Relaxed surfaces of Sr (Fm-3m)

Miller indices refer to the conventional cell with roughly a = 6.1 Å. A slab's termination, or an adsorbate's site, needn't be the most stable one. Unless it was free, the lattice is the bulk crystal's, which may come from another functional.

A (111) slab (Sr4, net moment 0.2 μB), relaxed in r2SCAN+rVV10:
4
Lattice="4.2995 0 0 -2.1497 3.7235 0 0 0 25.9316" pbc="T T F"
Sr 0 0 7.729
Sr 0 2.482 11.187
Sr 2.15 1.241 14.744
Sr 0 0 18.203

A (100) slab (Sr5, net moment 0.9 μB), relaxed in r2SCAN+rVV10:
5
Lattice="4.2995 0 0 0 4.2995 0 0 0 27.5608" pbc="T T F"
Sr 0 0 7.769
Sr 2.15 2.15 10.738
Sr 0 0 13.78
Sr 2.15 2.15 16.823
Sr 0 0 19.792

A (311) slab (Sr16, net moment 1.3 μB), relaxed in r2SCAN+rVV10:
16
Lattice="4.2995 0 0 0 14.2598 0 0 0 30.0665" pbc="T T F"
Sr 0 0.055 7.867
Sr 2.15 11.068 9.522
Sr 0 3.943 9.636
Sr 2.15 0.665 11.363
Sr 0 7.803 11.413
Sr 0 11.648 13.15
Sr 2.15 4.556 13.21
Sr 0 1.285 15.004
Sr 2.15 8.438 15.063
Sr 0 5.167 16.857
Sr 2.15 12.334 16.917
Sr 2.15 1.92 18.653
Sr 0 9.057 18.703
Sr 2.15 5.78 20.43
Sr 0 12.915 20.545
Sr 2.15 9.667 22.199

A (110) slab (Sr14, net moment 1.8 μB), relaxed in r2SCAN+rVV10:
14
Lattice="4.2995 0 0 0 12.1608 0 0 0 30.4482" pbc="T T F"
Sr 0 0.09 7.853
Sr 2.15 3.271 9.837
Sr 2.15 9.024 9.798
Sr 0 0.027 11.913
Sr 0 6.128 12.107
Sr 2.15 3.017 14.138
Sr 2.15 9.157 14.104
Sr 0 0.023 16.311
Sr 0 6.044 16.345
Sr 2.15 9.073 18.342
Sr 2.15 3.013 18.535
Sr 0 6.177 20.65
Sr 0 11.93 20.612
Sr 2.15 2.95 22.595

A (221) slab (Sr14, net moment 1.4 μB), relaxed in r2SCAN+rVV10:
14
Lattice="4.2995 0 0 0 12.8985 0 0 0 28.5742" pbc="T T F"
Sr 0 12.681 7.888
Sr 2.15 3.408 8.724
Sr 0 7.153 9.65
Sr 2.15 10.666 10.86
Sr 0 1.347 11.737
Sr 2.15 4.971 12.692
Sr 0 8.567 13.743
Sr 2.15 12.214 14.831
Sr 0 2.912 15.882
Sr 2.15 6.535 16.837
Sr 0 10.115 17.714
Sr 2.15 0.73 18.925
Sr 0 4.474 19.851
Sr 2.15 8.1 20.686

A (211) slab (Sr13, net moment 1.5 μB), relaxed in r2SCAN+rVV10:
13
Lattice="4.2995 0 0 0 10.5316 0 0 0 30.2939" pbc="T T F"
Sr 0 0.035 7.852
Sr 2.15 7.088 8.959
Sr 0 3.512 10.248
Sr 2.15 0.009 11.434
Sr 0 7.023 12.595
Sr 2.15 3.499 13.987
Sr 0 0 15.147
Sr 2.15 7.032 16.307
Sr 0 3.509 17.699
Sr 2.15 10.523 18.86
Sr 0 7.02 20.046
Sr 2.15 3.444 21.335
Sr 0 10.497 22.442

A (211) slab (Sr26, net moment 3 μB), relaxed in r2SCAN+rVV10:
26
Lattice="4.2995 0 0 0 21.0632 0 0 0 31.5351" pbc="T T F"
Sr 0 0.068 7.767
Sr 2.15 17.653 8.886
Sr 2.15 7.103 9.148
Sr 0 3.58 10.185
Sr 0 14.101 10.203
Sr 2.15 0.046 11.38
Sr 2.15 10.565 11.54
Sr 0 17.553 12.535
Sr 0 7.052 12.742
Sr 2.15 3.51 13.904
Sr 2.15 14.01 13.871
Sr 0 0.001 15.083
Sr 0 10.517 15.252
Sr 2.15 17.568 16.283
Sr 2.15 7.02 16.452
Sr 0 3.511 17.631
Sr 0 14.074 17.664
Sr 2.15 21.032 18.793
Sr 2.15 10.532 19
Sr 0 17.519 19.995
Sr 0 6.976 20.155
Sr 2.15 3.441 21.35
Sr 2.15 13.983 21.332
Sr 0 20.981 22.387
Sr 0 10.431 22.649
Sr 2.15 6.953 23.769

A (331) slab (Sr11, net moment 1.5 μB), relaxed in r2SCAN+rVV10:
11
Lattice="4.2995 0 0 2.1497 9.3705 0 0 0 29.3494" pbc="T T F"
Sr 2.15 9.186 7.866
Sr 2.15 3.432 8.993
Sr 4.299 6.82 10.598
Sr 4.299 0.983 11.802
Sr 2.15 4.393 13.281
Sr 4.299 7.891 14.675
Sr 4.299 2.019 16.069
Sr 2.15 5.428 17.547
Sr 4.299 8.962 18.751
Sr 4.299 2.979 20.356
Sr 2.15 6.596 21.484

A (511) slab (Sr13, net moment 1.7 μB), relaxed in r2SCAN+rVV10:
13
Lattice="4.2995 0 0 -2.1497 11.1704 0 0 0 29.4421" pbc="T T F"
Sr 2.15 11.153 7.81
Sr 0 4.114 8.976
Sr 0 8.227 10.027
Sr 2.15 1.19 11.189
Sr 2.15 5.382 12.39
Sr 2.15 9.511 13.549
Sr 0 2.482 14.721
Sr 0 6.625 15.893
Sr 0 10.753 17.052
Sr 2.15 3.775 18.253
Sr 2.15 7.909 19.415
Sr 0 0.851 20.467
Sr 0 4.982 21.632

A (511) slab (Sr26, net moment 2.1 μB), relaxed in r2SCAN+rVV10:
26
Lattice="4.2995 0 0 0 22.3409 0 0 0 30.6123" pbc="T T F"
Sr 0 0.012 7.869
Sr 0 4.096 8.991
Sr 2.15 15.371 8.993
Sr 0 8.28 10.118
Sr 2.15 19.441 10.079
Sr 0 12.396 11.216
Sr 2.15 1.193 11.256
Sr 2.15 5.408 12.396
Sr 0 16.505 12.398
Sr 2.15 9.533 13.53
Sr 0 20.646 13.574
Sr 0 2.523 14.7
Sr 2.15 13.614 14.72
Sr 0 6.659 15.892
Sr 2.15 17.749 15.912
Sr 2.15 21.967 17.038
Sr 0 10.739 17.082
Sr 2.15 3.767 18.214
Sr 0 14.864 18.217
Sr 2.15 7.877 19.396
Sr 0 19.079 19.356
Sr 0 0.831 20.533
Sr 2.15 11.993 20.495
Sr 0 4.901 21.62
Sr 2.15 16.176 21.621
Sr 2.15 20.26 22.744
